Relaxed structures: Fm-3m Pt(100) on C2/c Ba2ZnO3(001)

4 cells of Pt(100) on 1 of Ba2ZnO3(001), with [01-1] along [100]; the film is strained by +4.3% and +1.8% in the plane and −5.2% along its normal. The learned potential PET-MAD placed the film on the substrate, for up to three pairs of terminations. DFT then relaxed up to 6 Å on each side of the interface, with the rest of the substrate held and the rest of the film rigid, and the same atoms of each slab alone.

The interface (Ba12O18Pt24Zn6), relaxed in r2SCAN+rVV10:
60
Lattice="5.8028 0 0 2.9014 5.6641 0 0 0 43.2" pbc="T T F"
O 6.508 4.355 7.101
Ba 3.178 4.28 7.416
O 2.915 1.947 8.264
Zn 3.253 0.021 8.433
Ba 6.131 2.322 8.475
O 4.865 4.572 9.593
O 7.809 5.615 9.559
Zn 3.605 5.649 10.678
Ba 3.586 2.306 10.863
O 6.758 1.919 11.075
Ba 6.494 4.479 11.785
O 3.439 4.546 12.32
O 3.748 1.118 13.182
Ba 0.7 1.177 13.694
O 6.205 3.725 14.417
Ba 3.605 3.339 14.665
Zn 6.495 5.641 14.797
O 2.332 1.077 15.884
O 8.135 5.631 15.884
Zn 3.972 5.641 16.971
Ba 6.862 3.339 17.104
O 4.263 3.725 17.352
Ba 3.964 1.177 18.074
O 0.917 1.118 18.587
O 7.029 4.546 19.449
Ba 3.941 4.478 19.978
O 3.719 1.938 20.681
Ba 6.837 2.321 20.866
Zn 3.933 0.024 21.073
O 5.533 0.035 22.222
O 5.537 4.602 22.157
Zn 1.424 0.129 23.251
O 1.804 1.999 23.347
Ba 4.327 2.271 23.439
Ba 7.213 4.298 24.205
O 4.054 4.547 24.726
Pt 3.903 4.997 26.685
Pt 3.801 2.058 26.914
Pt 6.67 2.128 26.899
Pt 6.668 4.968 27.034
Pt 5.303 0.651 28.741
Pt 2.379 3.524 28.721
Pt 2.283 0.687 28.767
Pt 5.205 3.504 28.752
Pt 3.785 2.086 30.605
Pt 6.684 2.102 30.608
Pt 3.792 4.912 30.622
Pt 6.692 4.932 30.588
Pt 2.337 0.682 32.456
Pt 5.238 0.682 32.456
Pt 2.337 3.514 32.456
Pt 5.239 3.514 32.456
Pt 3.791 2.098 34.319
Pt 6.692 2.098 34.319
Pt 3.791 4.93 34.319
Pt 6.692 4.93 34.319
Pt 2.341 0.684 36.134
Pt 5.243 0.684 36.134
Pt 2.341 3.516 36.134
Pt 5.243 3.516 36.134

The strained slab of Fm-3m Pt(100) alone (Pt24), relaxed in r2SCAN+rVV10:
24
Lattice="5.8028 0 0 2.9014 5.6641 0 0 0 22.4" pbc="T T F"
Pt 3.719 2.134 6.606
Pt 6.621 2.134 6.606
Pt 3.719 4.966 6.606
Pt 6.621 4.966 6.606
Pt 2.268 0.718 8.426
Pt 5.169 0.718 8.426
Pt 2.268 3.55 8.426
Pt 5.169 3.55 8.426
Pt 3.718 2.133 10.276
Pt 6.619 2.133 10.276
Pt 3.718 4.965 10.276
Pt 6.619 4.965 10.276
Pt 2.267 0.717 12.132
Pt 5.168 0.717 12.132
Pt 2.267 3.549 12.132
Pt 5.168 3.549 12.132
Pt 3.72 2.133 13.995
Pt 6.622 2.133 13.995
Pt 3.72 4.965 13.995
Pt 6.622 4.965 13.995
Pt 2.271 0.718 15.81
Pt 5.173 0.718 15.81
Pt 2.271 3.55 15.81
Pt 5.173 3.55 15.81
